Relaxed surfaces of Al5MgO7N (R3m)

Miller indices refer to the conventional cell with roughly a = 5.7 Å, c = 14.0 Å. A slab's termination, or an adsorbate's site, needn't be the most stable one. Unless it was free, the lattice is the bulk crystal's, which may come from another functional.

A (01-12) slab (30 Al, 6 Mg, 6 N and 42 O atoms), relaxed in r2SCAN with the first 30 atoms held:
84
Lattice="8.0371 0 0 0.0458 8.037 0 0 0 26.3753" pbc="T T F"
Al 7.049 3.013 11.178
Al 3.053 7.031 11.178
O 3.981 2.168 12.129
O 2.191 3.969 12.129
O 8.023 6.187 12.129
O 6.232 7.988 12.129
Al 0.032 0.031 12.21
Al 4.073 4.05 12.21
O 1.987 0.088 12.266
O 0.099 1.986 12.266
Al 2.103 2.092 12.265
O 6.028 4.106 12.266
O 4.14 6.005 12.266
Al 6.145 6.11 12.265
Mg 5.106 1.082 13.254
Mg 1.111 5.1 13.254
O 0.099 0.098 14.164
N 1.999 1.988 14.155
O 4.14 4.117 14.164
N 6.041 6.006 14.155
Al 2.103 0.099 14.269
Al 0.111 2.103 14.269
O 8.023 3.982 14.347
Al 6.145 4.117 14.269
Al 4.152 6.121 14.269
O 4.027 8 14.347
O 6.23 2.199 14.365
O 2.235 6.218 14.365
Al 3.053 3.036 15.197
Al 7.094 7.054 15.197
O 6.349 3.846 7.963
O 3.881 6.326 7.963
O 2.03 0.097 8.066
O 5.94 0.299 8.12
O 0.109 2.032 8.066
O 0.333 5.939 8.121
Mg 8.035 7.989 8.185
Al 4.068 0.04 8.299
O 3.847 1.847 8.331
O 1.87 3.836 8.331
Al 0.064 4.067 8.299
Al 6.274 2.108 8.378
Al 2.143 6.261 8.378
Al 1.965 1.954 8.49
Mg 5.089 5.061 8.963
O 4.128 0.041 10.183
N 5.993 1.967 10.168
O 0.064 4.127 10.183
N 2.001 5.981 10.167
O 7.966 7.921 10.212
Al 6.068 0.056 10.301
Al 4.124 2.108 10.258
O 2.179 2.167 10.298
O 4.004 3.981 10.277
Al 2.132 4.112 10.259
Al 0.092 6.068 10.301
O 6.2 6.164 10.258
O 6.184 4.018 16.149
Al 4.074 0.039 16.233
O 6.017 0.117 16.205
O 4.189 2.046 16.221
Al 6.123 2.142 16.229
O 8.002 2.209 16.19
Al 0.05 4.122 16.203
O 2.048 4.146 16.212
O 0.13 6.032 16.21
O 4.068 6.178 16.186
O 2.273 7.982 16.192
Al 2.19 6.108 16.322
Mg 5.11 5.089 17.536
O 0.173 4.07 18.036
Al 6.188 0.074 18.119
O 4.155 0.328 18.119
Al 0.048 2.069 18.069
Al 4.348 2.157 18.143
Al 0.097 6.161 18.125
N 6.187 1.95 18.17
Al 2.091 4.082 18.187
N 1.928 5.996 18.232
O 0.021 0.124 18.297
Mg 2.078 0.076 18.271
O 3.869 3.812 18.399
O 6.364 6.342 18.395
O 1.818 2.191 18.486

A (11-20) slab (20 Al, 4 Mg, 4 N and 28 O atoms), relaxed in r2SCAN:
56
Lattice="5.6993 0 0 0.0646 8.0368 0 0 0 25.8099" pbc="T T F"
O 4.775 4.281 7.401
O 4.506 7.772 7.379
Al 4.355 5.973 7.573
O 2.748 6.226 8.284
N 2.779 1.946 8.529
Al 4.28 2.973 8.543
Mg 1.284 4.885 8.482
Al 2.966 0.118 8.589
Al 5.552 0.067 8.824
O 5.665 1.87 8.831
O 5.614 6.201 8.849
O 1.396 0.036 9.911
Al 1.497 2.084 9.885
O 4.212 7.863 9.995
O 1.441 3.947 10.156
O 4.273 4.127 10.172
Al 4.446 6.052 10.293
O 2.726 2.137 11.383
Al 2.859 4.005 11.44
Mg 4.307 1.063 11.516
O 0.203 2.147 11.502
Al 0.094 4.033 11.502
O 2.971 5.954 11.47
Al 1.463 7.002 11.462
N 5.696 5.945 11.613
O 1.506 3.913 12.734
Al 1.534 2.016 12.798
O 1.434 0.051 12.949
O 4.315 4.069 12.861
Al 4.416 6.035 13.012
O 4.388 7.932 13.076
N 2.815 1.927 14.197
Al 2.911 0.015 14.308
O 0.089 1.936 14.34
Al 4.281 2.984 14.347
Mg 1.49 5.081 14.293
O 3.085 6.165 14.308
O 5.608 6.156 14.427
Al 5.741 8.023 14.369
Al 1.564 2.033 15.517
O 1.391 0.109 15.638
O 4.323 7.966 15.654
O 1.33 3.845 15.815
O 4.278 4.055 15.899
Al 4.379 6.102 15.924
O 2.732 2.182 16.961
Al 2.734 4.086 16.986
O 2.847 5.888 16.979
Al 0.149 4.136 17.22
Mg 4.101 0.866 17.328
N 5.661 5.965 17.281
Al 1.463 6.991 17.267
O 5.565 2.208 17.526
Al 1.473 1.954 18.236
O 1.893 0.263 18.409
O 1.624 3.754 18.431

A (01-12) slab (15 Al, 3 Mg, 3 N and 21 O atoms), relaxed in r2SCAN with the first 14 atoms held:
42
Lattice="5.6669 0 0 0 5.6993 0 0 0 25.3868" pbc="T T F"
Mg 2.833 4.384 11.178
O 0 0.14 12.088
N 0 2.819 12.079
Al 1.413 1.561 12.194
Al 4.254 1.561 12.194
O 2.833 0.269 12.29
O 2.833 2.797 12.271
Al 0 4.305 13.121
O 1.564 1.535 14.072
O 4.103 1.535 14.072
Al 2.833 0.149 14.208
Al 2.833 2.926 14.152
O 1.495 4.352 14.208
O 4.172 4.352 14.208
Mg 0 1.48 7.214
N 2.833 5.676 7.921
O 0 3.194 7.989
O 2.833 3.048 8.164
Al 1.5 4.399 8.231
Al 4.167 4.399 8.231
O 0 5.597 8.192
Al 2.833 1.453 9.011
O 1.248 4.354 10.036
O 4.419 4.354 10.036
O 1.313 1.487 10.102
O 4.354 1.487 10.102
Al 0 0.066 10.153
Al 0 2.965 10.242
Mg 0 1.545 15.225
N 2.833 0.02 16.112
O 2.833 3.021 16.104
O 0 3.164 16.21
O 0 5.636 16.217
Al 1.449 4.422 16.29
Al 4.218 4.422 16.29
Al 2.833 1.482 17.268
Al 0 0.147 18.05
Al 0 2.95 18.049
O 1.191 4.391 18.139
O 4.476 4.391 18.139
O 1.248 1.555 18.151
O 4.419 1.555 18.151

A (02-21) slab (25 Al, 5 Mg, 5 N and 35 O atoms), relaxed in r2SCAN with the first 23 atoms held:
70
Lattice="5.6669 0 0 -2.8334 9.4755 0 0 0 26.4049" pbc="T T F"
Al 2.833 4.29 11.477
O 1.564 2.995 11.994
O 4.103 2.995 11.994
N 2.833 7.628 12.062
O 0 7.689 12.245
Al 2.833 9.415 12.375
Al 2.833 1.798 12.705
Al -1.42 6.537 12.699
Al 1.42 6.537 12.699
Mg 0 3.501 12.999
O 2.833 5.205 13.206
O 1.495 0.444 13.339
O 4.172 0.444 13.339
O 0 5.408 13.333
Al 0 8.604 13.894
O -1.27 7.31 14.411
O 1.27 7.31 14.411
N 2.833 2.466 14.479
O 0 2.528 14.662
Al 2.833 4.254 14.792
Al 1.42 1.376 15.116
Al 4.246 1.376 15.116
Al 0 6.112 15.122
O 4.352 3.246 6.906
N -0.013 8.413 7.177
O 2.802 8.485 7.458
Al 2.814 0.605 7.689
Al -0.218 2.485 7.943
Al 1.356 7.411 7.919
Al -1.4 7.457 7.912
Mg 3.43 4.375 8.134
O 1.284 1.378 8.304
O -0.051 6.154 8.448
O 2.832 6.201 8.363
O 4.287 1.172 8.59
Al 2.784 9.37 9.053
N -0.036 3.346 9.572
O 1.551 8.105 9.638
O -1.584 8.181 9.62
O 2.833 3.382 9.771
Al 0.041 5.163 9.927
Al 4.236 2.21 10.325
Al 1.402 2.273 10.275
Al 2.837 6.928 10.31
Mg -0.011 8.649 10.623
O 0.011 0.922 10.755
O 2.804 1.103 10.871
O -1.5 5.594 10.883
O 1.521 5.589 10.902
Mg 2.843 7.748 15.438
O 2.871 0.057 15.607
O 0.009 0.222 15.643
O -1.298 4.717 15.569
O 1.348 4.774 15.669
Al -0.075 3.513 16.348
O 1.228 2.145 16.877
O 4.402 2.079 16.914
N 0.026 6.799 16.971
O 2.786 6.849 17.117
Al 0.11 8.589 17.275
Al 0.036 0.82 17.364
Al 1.449 5.558 17.411
Mg 2.813 2.77 17.782
O 0.017 4.435 17.915
Al -1.344 5.713 17.989
O -1.427 9.25 18.016
O 2.836 4.597 18.081
O 1.683 9.103 18.152
Al 3.1 7.933 18.506
O -1.697 6.781 19.391

A (01-15) slab (25 Al, 5 Mg, 5 N and 35 O atoms), relaxed in r2SCAN with the first 28 atoms held:
70
Lattice="5.6669 0 0 2.8334 9.417 0 0 0 27.5256" pbc="T T F"
O 1.564 1.438 11.744
O 4.103 1.438 11.744
O 5.667 6.177 11.787
O 2.833 6.209 12.024
Al 5.667 4.35 12.066
Al 2.833 2.663 12.411
Al 4.254 7.418 12.489
Al 7.08 7.418 12.489
Mg 5.667 0.987 12.775
N 5.667 8.605 12.922
O 1.495 3.929 13.07
O 4.172 3.929 13.07
O 2.833 8.503 13.086
Al 2.833 5.281 13.708
O 2.833 1.915 14.219
O 4.103 6.593 14.176
O 7.23 6.593 14.176
Al 2.833 0.087 14.498
O 5.667 1.946 14.456
Al 2.833 7.817 14.843
Al 1.42 3.156 14.921
Al 4.246 3.156 14.921
Mg 5.667 6.141 15.207
N 2.833 4.342 15.354
O 5.667 4.24 15.518
O 4.172 9.083 15.502
O 7.162 9.083 15.502
Al 5.667 1.019 16.14
O 5.667 5.487 7.227
Al 4.357 6.749 7.804
Al 6.977 6.749 7.804
N 2.833 7.643 7.843
O 5.667 7.778 8.326
Al 5.667 4.669 8.93
O 5.667 0.984 9.447
O 4.358 5.78 9.363
O 6.976 5.78 9.363
Al 2.833 8.636 9.506
O 2.833 1.065 9.559
Al 1.401 2.064 10.07
Al 4.266 2.064 10.07
Al 5.667 7.085 10.08
N 5.667 3.414 10.235
Mg 2.833 5.218 10.416
O 2.833 3.317 10.554
O 4.297 8.201 10.615
O 7.036 8.201 10.615
Al 2.833 0.126 11.285
O 1.294 2.308 16.575
O 4.373 2.308 16.575
O 2.833 7.077 16.592
O 5.667 7.193 16.792
Al 2.833 5.258 16.975
Al 5.667 3.552 17.438
Al 4.242 8.299 17.35
Al 7.092 8.299 17.35
Mg 2.833 1.912 17.663
N 5.667 0.021 17.793
O 4.38 4.911 17.819
O 6.954 4.911 17.819
O 2.833 0 17.904
Al 5.667 6.146 18.323
O 5.667 2.688 18.989
O 4.443 7.348 19.044
O 6.89 7.348 19.044
Al 5.667 1.04 19.422
Al 5.667 8.855 19.652
Mg 2.833 8.049 19.935
O 1.343 0.182 20.275
O 4.324 0.182 20.275
